Relaxed crystal structures

CsLuMo2O8 (P-3m1), relaxed in r2SCAN:
{"group": "P-3m1", "cell": {"a": 5.953, "c": 8.157}, "sites": [["Cs", "1b", 0, 0, 0.5], ["Lu", "1a", 0, 0, 0], ["Mo", "2d", "1/3", "2/3", 0.2312], ["O", "2d", "1/3", "2/3", 0.4423], ["O", "6i", 0.1696, 0.8304, 0.1619]]}

BaMoO4 (I41/amd), relaxed in r2SCAN:
{"group": "I4_1/amd", "origin": 2, "cell": {"a": 8.018, "c": 7.139}, "sites": [["Ba", "4a", 0, 0.75, 0.125], ["Mo", "4b", 0, 0.25, 0.375], ["O", "16h", 0, 0.424, 0.2227]]}

Cs4W3Mo3O20 (C2), relaxed in r2SCAN:
{"group": "C2", "cell": {"a": 14.585, "b": 8.572, "c": 9.495, "beta": 96.97}, "sites": [["Cs", "4c", 0.1766, 0.0771, 0.9127], ["Cs", "4c", 0.8228, 0.9219, 0.5896], ["W", "2a", 0, 0.7653, 0], ["Mo", "2b", 0, 0.2315, 0.5], ["W", "4c", 0.1043, 0.434, 0.2743], ["Mo", "4c", 0.8941, 0.5664, 0.2252], ["O", "4c", 0.0236, 0.4319, 0.6548], ["O", "4c", 0.9763, 0.5687, 0.8481], ["O", "4c", 0.047, 0.1071, 0.6301], ["O", "4c", 0.9528, 0.8928, 0.869], ["O", "4c", 0.1155, 0.2936, 0.4333], ["O", "4c", 0.8839, 0.7065, 0.0668], ["O", "4c", 0.1421, 0.3139, 0.1467], ["O", "4c", 0.8578, 0.6843, 0.3527], ["O", "4c", 0.1929, 0.436, 0.828], ["O", "4c", 0.8073, 0.5648, 0.6713]]}

Cs4Mo3Re2O18 (C2/c), relaxed in r2SCAN:
{"group": "C2/c", "cell": {"a": 29.8, "b": 8.504, "c": 9.644, "beta": 113.24}, "sites": [["Cs", "8f", 0.09, 0.0814, 0.2399], ["Cs", "8f", 0.172, 0.5775, 0.4762], ["Mo", "4e", 0, 0.764, 0.25], ["Mo", "8f", 0.0553, 0.4322, 0.5726], ["Re", "8f", 0.2005, 0.0702, 0.6374], ["O", "8f", 0.0123, 0.5634, 0.4126], ["O", "8f", 0.0242, 0.8899, 0.4002], ["O", "8f", 0.0612, 0.7024, 0.2393], ["O", "8f", 0.0737, 0.3037, 0.4685], ["O", "8f", 0.102, 0.5629, 0.6613], ["O", "8f", 0.1572, -0.0767, 0.5626], ["O", "8f", 0.1947, 0.1436, 0.7967], ["O", "8f", 0.2587, 0.9947, 0.6878], ["O", "8f", 0.1896, 0.2156, 0.5031]]}

Cs9Mo6Re5O40 (P2), no spin, relaxed in r2SCAN:
{"group": "P2", "cell": {"a": 17.15, "b": 8.482, "c": 9.582, "beta": 101.17}, "sites": [["Cs", "2e", 0.1459, 0.5814, 0.923], ["Cs", "2e", 0.1416, 0.4171, 0.4249], ["Cs", "2e", 0.2852, 0.0996, 0.1105], ["Cs", "2e", 0.285, 0.917, 0.653], ["Cs", "1d", 0.5, 0.3222, 0.5], ["Re", "2e", 0.3116, 0.6117, 0.2606], ["Re", "2e", 0.3306, 0.4087, 0.7231], ["Re", "1c", 0.5, 1.0721, 0], ["Mo", "1a", 0, 0.2699, 0], ["Mo", "1b", 0, 0.7371, 0.5], ["Mo", "2e", 0.0911, 0.9323, 0.2861], ["Mo", "2e", 0.0894, 0.0687, 0.7872], ["O", "2e", 0.2544, 0.4453, 0.206], ["O", "2e", 0.2533, 0.5448, 0.7012], ["O", "2e", 0.2779, 0.6978, 0.4015], ["O", "2e", 0.329, 0.2974, 0.8737], ["O", "2e", 0.4095, 0.5594, 0.3158], ["O", "2e", 0.4189, 0.5067, 0.7354], ["O", "2e", 0.3018, 0.7424, 0.12], ["O", "2e", 0.3186, 0.285, 0.5753], ["O", "2e", 0.0215, 0.0708, 0.1575], ["O", "2e", 0.0197, 0.9377, 0.6553], ["O", "2e", 0.0393, 0.3972, 0.1341], ["O", "2e", 0.0382, 0.6101, 0.6355], ["O", "2e", 0.0993, 0.2077, 0.9482], ["O", "2e", 0.0998, 0.8002, 0.4514], ["O", "2e", 0.1156, 0.8008, 0.1663], ["O", "2e", 0.1227, 0.1925, 0.6698], ["O", "2e", 0.1698, 0.0582, 0.3408], ["O", "2e", 0.1643, 0.9365, 0.8507], ["O", "2e", 0.4184, 0.9559, 0.9326], ["O", "2e", 0.4766, 0.1848, 0.1372]]}

Cs9Mo6Re5O40 (P1), relaxed in r2SCAN:
{"group": "P1", "cell": {"a": 15.027, "b": 8.673, "c": 9.893, "alpha": 93.89, "beta": 86.49, "gamma": 76.86}, "sites": [["Cs", "1a", 0.162, 0.581, 0.88], ["Cs", "1a", 0.1689, 0.4084, 0.3947], ["Cs", "1a", 0.8322, 0.7178, 0.139], ["Cs", "1a", 0.8472, 0.5647, 0.6646], ["Cs", "1a", 0.3205, 0.0241, 0.0056], ["Cs", "1a", 0.3365, 0.839, 0.516], ["Cs", "1a", 0.6805, 0.1817, 1.07], ["Cs", "1a", 0.6943, 1.125, 0.5134], ["Cs", "1a", 0.5508, 0.4907, 0.8533], ["Mo", "1a", 0.0055, 0.3234, 0.039], ["Mo", "1a", 0.0037, 0.8169, 0.5133], ["Mo", "1a", 0.1126, 0.9569, 0.2721], ["Mo", "1a", 0.1074, 0.0962, 0.7739], ["Mo", "1a", 0.9, 1.0477, 0.779], ["Mo", "1a", 0.9062, 0.1707, 0.2835], ["Re", "1a", 0.3634, 0.4847, 0.1328], ["Re", "1a", 0.3721, 0.3313, 0.6287], ["Re", "1a", 0.6449, 0.5556, 0.4326], ["Re", "1a", 0.6086, -0.1157, 0.7783], ["Re", "1a", 0.5426, 0.8663, 0.1794], ["O", "1a", 0.0348, 0.1254, 0.1839], ["O", "1a", 0.0263, 1.0084, 0.6664], ["O", "1a", 0.9841, 0.1262, 0.8895], ["O", "1a", 0.9866, 1.0188, 0.3808], ["O", "1a", 0.0477, 0.4408, 0.1524], ["O", "1a", 0.0454, 0.6777, 0.6241], ["O", "1a", 0.9581, 0.456, 0.9264], ["O", "1a", 0.9561, 0.7122, 0.3967], ["O", "1a", 0.1197, 0.2161, 0.9412], ["O", "1a", 0.1201, 0.8215, 0.4198], ["O", "1a", 0.8932, 0.3045, 0.1356], ["O", "1a", 0.8886, 0.9297, 0.612], ["O", "1a", 0.1436, 0.8178, 0.1357], ["O", "1a", 0.1388, 0.2218, 0.663], ["O", "1a", 0.8626, 0.9292, 0.892], ["O", "1a", 0.8629, 0.3063, 0.4189], ["O", "1a", 0.2022, 0.0448, 0.2995], ["O", "1a", 0.1965, 0.9328, 0.7808], ["O", "1a", 0.8148, 0.2167, 0.7737], ["O", "1a", 0.8267, 1.0604, 0.2495], ["O", "1a", 0.2768, 0.3866, 0.1054], ["O", "1a", 0.2948, 0.5112, 0.6171], ["O", "1a", 0.3471, 0.5652, 0.2991], ["O", "1a", 0.3576, 0.2758, 0.7919], ["O", "1a", 0.4686, 0.352, 0.1032], ["O", "1a", 0.483, 0.3533, 0.5989], ["O", "1a", 0.3587, 0.6306, 0.0198], ["O", "1a", 0.35, 0.1917, 0.511], ["O", "1a", 0.5426, 0.6951, 0.4341], ["O", "1a", 0.6416, 0.3898, 0.3276], ["O", "1a", 0.6633, 0.4917, 0.5938], ["O", "1a", 0.7359, 0.6303, 0.3752], ["O", "1a", 0.5015, 0.8409, 0.7752], ["O", "1a", 0.6801, 0.764, 0.88], ["O", "1a", 0.6052, 0.0857, 0.8067], ["O", "1a", 0.661, -0.1676, 0.6166], ["O", "1a", 0.4331, -0.0948, 0.257], ["O", "1a", 0.6187, -0.0557, 0.2725], ["O", "1a", 0.5854, 0.6658, 0.1338], ["O", "1a", 0.5329, 0.9637, 0.0316]]}

Cs9Mo6Re5O40 (P1), no spin, relaxed in r2SCAN:
{"group": "P1", "cell": {"a": 15.032, "b": 8.67, "c": 9.892, "alpha": 93.87, "beta": 86.48, "gamma": 76.84}, "sites": [["Cs", "1a", 0.162, 0.581, 0.88], ["Cs", "1a", 0.1691, 0.4079, 0.3951], ["Cs", "1a", 0.8319, 0.7181, 0.1393], ["Cs", "1a", 0.847, 0.5651, 0.6652], ["Cs", "1a", 0.3205, 0.024, 0.0057], ["Cs", "1a", 0.3362, 0.8396, 0.5162], ["Cs", "1a", 0.6806, 0.1822, 0.0704], ["Cs", "1a", 0.6944, 0.1255, 0.5138], ["Cs", "1a", 0.5506, 0.4916, 0.8538], ["Mo", "1a", 0.0057, 0.3233, 0.0392], ["Mo", "1a", 0.0034, 0.8165, 0.5133], ["Mo", "1a", 0.1125, 0.9563, 0.2723], ["Mo", "1a", 0.1074, 0.0953, 0.7742], ["Mo", "1a", 0.9, 0.0476, 0.7792], ["Mo", "1a", 0.9062, 0.1709, 0.2838], ["Re", "1a", 0.3633, 0.4851, 0.1331], ["Re", "1a", 0.3724, 0.3316, 0.6289], ["Re", "1a", 0.6447, 0.5563, 0.4332], ["Re", "1a", 0.6084, -0.1148, 0.7791], ["Re", "1a", 0.5425, 0.8674, 0.1801], ["O", "1a", 0.0347, 0.1249, 0.1839], ["O", "1a", 0.0264, 0.0069, 0.667], ["O", "1a", 0.9838, 0.1269, 0.8895], ["O", "1a", 0.9866, 0.0189, 0.3813], ["O", "1a", 0.0482, 0.4401, 0.1528], ["O", "1a", 0.0449, 0.6765, 0.6237], ["O", "1a", 0.9584, 0.4566, 0.927], ["O", "1a", 0.9556, 0.7125, 0.3964], ["O", "1a", 0.1198, 0.2157, 0.9412], ["O", "1a", 0.1199, 0.8207, 0.42], ["O", "1a", 0.8933, 0.3049, 0.136], ["O", "1a", 0.8885, 0.9295, 0.6123], ["O", "1a", 0.1433, 0.8171, 0.1359], ["O", "1a", 0.139, 0.2203, 0.6627], ["O", "1a", 0.8626, 0.9293, 0.8924], ["O", "1a", 0.8631, 0.3066, 0.4192], ["O", "1a", 0.2022, 0.0439, 0.2996], ["O", "1a", 0.1964, 0.9318, 0.7816], ["O", "1a", 0.8148, 0.2166, 0.7738], ["O", "1a", 0.8268, 0.0607, 0.2498], ["O", "1a", 0.277, 0.3863, 0.1057], ["O", "1a", 0.2949, 0.5115, 0.6173], ["O", "1a", 0.3468, 0.5658, 0.2993], ["O", "1a", 0.3577, 0.2759, 0.7919], ["O", "1a", 0.4687, 0.3528, 0.1037], ["O", "1a", 0.4832, 0.3539, 0.5992], ["O", "1a", 0.3584, 0.6309, 0.02], ["O", "1a", 0.3503, 0.1921, 0.511], ["O", "1a", 0.5424, 0.6957, 0.4346], ["O", "1a", 0.6416, 0.3904, 0.3281], ["O", "1a", 0.6632, 0.4923, 0.5944], ["O", "1a", 0.7357, 0.6312, 0.3759], ["O", "1a", 0.5013, 0.8419, 0.7762], ["O", "1a", 0.68, 0.7647, 0.8807], ["O", "1a", 0.6051, 0.0866, 0.8073], ["O", "1a", 0.6607, -0.167, 0.6173], ["O", "1a", 0.4329, -0.0941, 0.2574], ["O", "1a", 0.6184, -0.0547, 0.2734], ["O", "1a", 0.5855, 0.6668, 0.1343], ["O", "1a", 0.5329, 0.9651, 0.0323]]}

Cs9Mo6Re5O40 (P1), relaxed in r2SCAN:
{"group": "P1", "cell": {"a": 15.898, "b": 8.772, "c": 9.869, "alpha": 94.51, "beta": 77.14, "gamma": 78.26}, "sites": [["Cs", "1a", 0.162, 0.581, 0.88], ["Cs", "1a", 0.1618, 0.3746, 0.3764], ["Cs", "1a", 0.8121, 0.695, -0.0545], ["Cs", "1a", 0.8223, 0.5569, 0.4704], ["Cs", "1a", 0.3267, 0.0385, -0.0608], ["Cs", "1a", 0.337, 0.8134, 0.4663], ["Cs", "1a", 0.6665, 0.1547, -0.0781], ["Cs", "1a", 0.678, 0.1105, 0.3644], ["Cs", "1a", 0.5389, 0.4747, 0.7415], ["Mo", "1a", -0.0301, 0.2983, -0.2005], ["Mo", "1a", -0.0223, 0.8063, 0.2678], ["Mo", "1a", 0.0826, 1.0215, 0.0624], ["Mo", "1a", 0.0797, 0.0001, 0.5608], ["Mo", "1a", 0.8742, 1.0076, 0.5797], ["Mo", "1a", 0.8774, 0.165, 0.0874], ["Re", "1a", 0.3586, 0.4747, 0.0743], ["Re", "1a", 0.3609, 0.3281, 0.5691], ["Re", "1a", 0.6264, 0.5371, 0.2907], ["Re", "1a", 0.5891, -0.1323, 0.6459], ["Re", "1a", 0.5276, 0.8492, 0.0724], ["O", "1a", 0.1304, 0.1531, 0.1374], ["O", "1a", -0.0517, 0.0751, 0.6878], ["O", "1a", 0.0042, 0.136, 0.9645], ["O", "1a", 0.9547, 1.0425, 0.1816], ["O", "1a", -0.0642, 0.7341, 0.1375], ["O", "1a", 0.1246, 0.8308, 0.6184], ["O", "1a", -0.0781, 0.4014, 0.6846], ["O", "1a", 0.0154, 0.6415, 0.3403], ["O", "1a", 0.0066, 0.439, 0.8858], ["O", "1a", 0.0017, 0.9565, 0.4491], ["O", "1a", 0.8645, 0.2859, -0.065], ["O", "1a", 0.8677, 0.9005, 0.4033], ["O", "1a", 0.0885, 0.842, 0.1641], ["O", "1a", 0.0813, 0.1793, 0.6861], ["O", "1a", 0.8281, 0.8861, 0.6884], ["O", "1a", 0.822, 0.3051, 0.2271], ["O", "1a", 0.1615, 0.0338, 0.4276], ["O", "1a", 0.1616, 0.9225, 0.9154], ["O", "1a", 0.795, 0.1774, 0.5919], ["O", "1a", 0.8098, 1.0384, 0.0662], ["O", "1a", 0.2686, 0.3912, 0.0721], ["O", "1a", 0.2804, 0.494, 0.5677], ["O", "1a", 0.3508, 0.543, 0.246], ["O", "1a", 0.353, 0.2976, 0.7425], ["O", "1a", 0.4556, 0.3338, 0.0066], ["O", "1a", 0.4651, 0.3575, 0.4985], ["O", "1a", 0.3554, 0.6254, -0.0293], ["O", "1a", 0.3411, 0.1702, 0.4758], ["O", "1a", 0.5278, 0.6749, 0.3174], ["O", "1a", 0.6222, 0.371, 0.1882], ["O", "1a", 0.6435, 0.4801, 0.4493], ["O", "1a", 0.7135, 0.6122, 0.2082], ["O", "1a", 0.484, 0.8292, 0.672], ["O", "1a", 0.6565, 0.7441, 0.7269], ["O", "1a", 0.5874, 0.0658, 0.6807], ["O", "1a", 0.6385, -0.1801, 0.4696], ["O", "1a", 0.4211, -0.1056, 0.1776], ["O", "1a", 0.6025, -0.0772, 0.1467], ["O", "1a", 0.5657, 0.6507, 0.0135], ["O", "1a", 0.5212, 0.9455, -0.0734]]}

Cs9Mo6Re5O40 (P1), no spin, relaxed in r2SCAN:
{"group": "P1", "cell": {"a": 15.665, "b": 8.604, "c": 9.896, "alpha": 94.44, "beta": 104.78, "gamma": 75.91}, "sites": [["Cs", "1a", 0.162, 0.581, 0.961], ["Cs", "1a", 0.1752, 0.4155, 0.4838], ["Cs", "1a", 0.8308, 0.7262, 0.0596], ["Cs", "1a", 0.8471, 0.5825, 0.6001], ["Cs", "1a", 0.3408, -0.0164, 0.1943], ["Cs", "1a", 0.3159, 0.8725, 0.6738], ["Cs", "1a", 0.6888, 0.1976, 0.9236], ["Cs", "1a", 0.6977, 0.1418, 0.3734], ["Cs", "1a", 0.5565, 0.4979, 0.6379], ["Mo", "1a", 0.0081, 0.3332, 0.0511], ["Mo", "1a", 0.0044, 0.8254, 0.5187], ["Mo", "1a", 0.1122, 0.9639, 0.3308], ["Mo", "1a", 0.111, 0.0962, 0.8406], ["Mo", "1a", 0.9037, 0.0558, 0.739], ["Mo", "1a", 0.9088, 0.1838, 0.2473], ["Re", "1a", 0.3686, 0.4811, 0.3023], ["Re", "1a", 0.3733, 0.3459, 0.8209], ["Re", "1a", 0.6481, 0.5762, 0.2673], ["Re", "1a", 0.6094, 0.9041, 0.5968], ["Re", "1a", 0.5491, 0.8802, 0.9657], ["O", "1a", 0.0359, 0.1346, 0.2078], ["O", "1a", 0.0293, 0.0105, 0.6907], ["O", "1a", 0.9867, 0.1343, 0.8919], ["O", "1a", 0.9896, 0.0333, 0.3846], ["O", "1a", 0.051, 0.451, 0.186], ["O", "1a", 0.0453, 0.679, 0.6437], ["O", "1a", 0.9612, 0.4667, 0.9161], ["O", "1a", 0.9556, 0.727, 0.3742], ["O", "1a", 0.1215, 0.2245, 0.0097], ["O", "1a", 0.1204, 0.8292, 0.4828], ["O", "1a", 0.8963, 0.3171, 0.0934], ["O", "1a", 0.8913, 0.9392, 0.5638], ["O", "1a", 0.1391, 0.8211, 0.2085], ["O", "1a", 0.148, 0.2104, 0.7426], ["O", "1a", 0.8663, 0.9354, 0.8309], ["O", "1a", 0.8658, 0.3218, 0.3615], ["O", "1a", 0.2041, 0.0465, 0.4006], ["O", "1a", 0.195, 0.9273, 0.8937], ["O", "1a", 0.8197, 0.2272, 0.6939], ["O", "1a", 0.8304, 0.0714, 0.1751], ["O", "1a", 0.293, 0.3575, 0.262], ["O", "1a", 0.2973, 0.5282, 0.7723], ["O", "1a", 0.3571, 0.5829, 0.4578], ["O", "1a", 0.3556, 0.2822, 0.9704], ["O", "1a", 0.4791, 0.3695, 0.3286], ["O", "1a", 0.4832, 0.3685, 0.8478], ["O", "1a", 0.3433, 0.6166, 0.1701], ["O", "1a", 0.351, 0.2119, 0.6845], ["O", "1a", 0.5458, 0.7131, 0.215], ["O", "1a", 0.6487, 0.4077, 0.1603], ["O", "1a", 0.6642, 0.5107, 0.4363], ["O", "1a", 0.7382, 0.6544, 0.2596], ["O", "1a", 0.5045, 0.8554, 0.5479], ["O", "1a", 0.6849, 0.7839, 0.7298], ["O", "1a", 0.6054, 0.1079, 0.6229], ["O", "1a", 0.6571, 0.8534, 0.4559], ["O", "1a", 0.4381, 0.892, 0.97], ["O", "1a", 0.6098, 0.9743, 0.1052], ["O", "1a", 0.6067, 0.6844, 0.9454], ["O", "1a", 0.5433, 0.9827, 0.8185]]}

CsTaMoO6 (Ima2), relaxed in r2SCAN:
{"group": "Ima2", "cell": {"a": 7.323, "b": 10.212, "c": 7.609}, "sites": [["Cs", "4b", 0.25, 0.6327, 0], ["Ta", "4a", 0, 0, 0.0276], ["Mo", "4b", 0.25, 0.256, 0.2482], ["O", "4b", 0.25, 0.935, 0.0496], ["O", "4b", 0.25, 0.3221, 0.0377], ["O", "8c", 0.0693, 0.1316, 0.2215], ["O", "8c", 0.0699, 0.1283, 0.855]]}
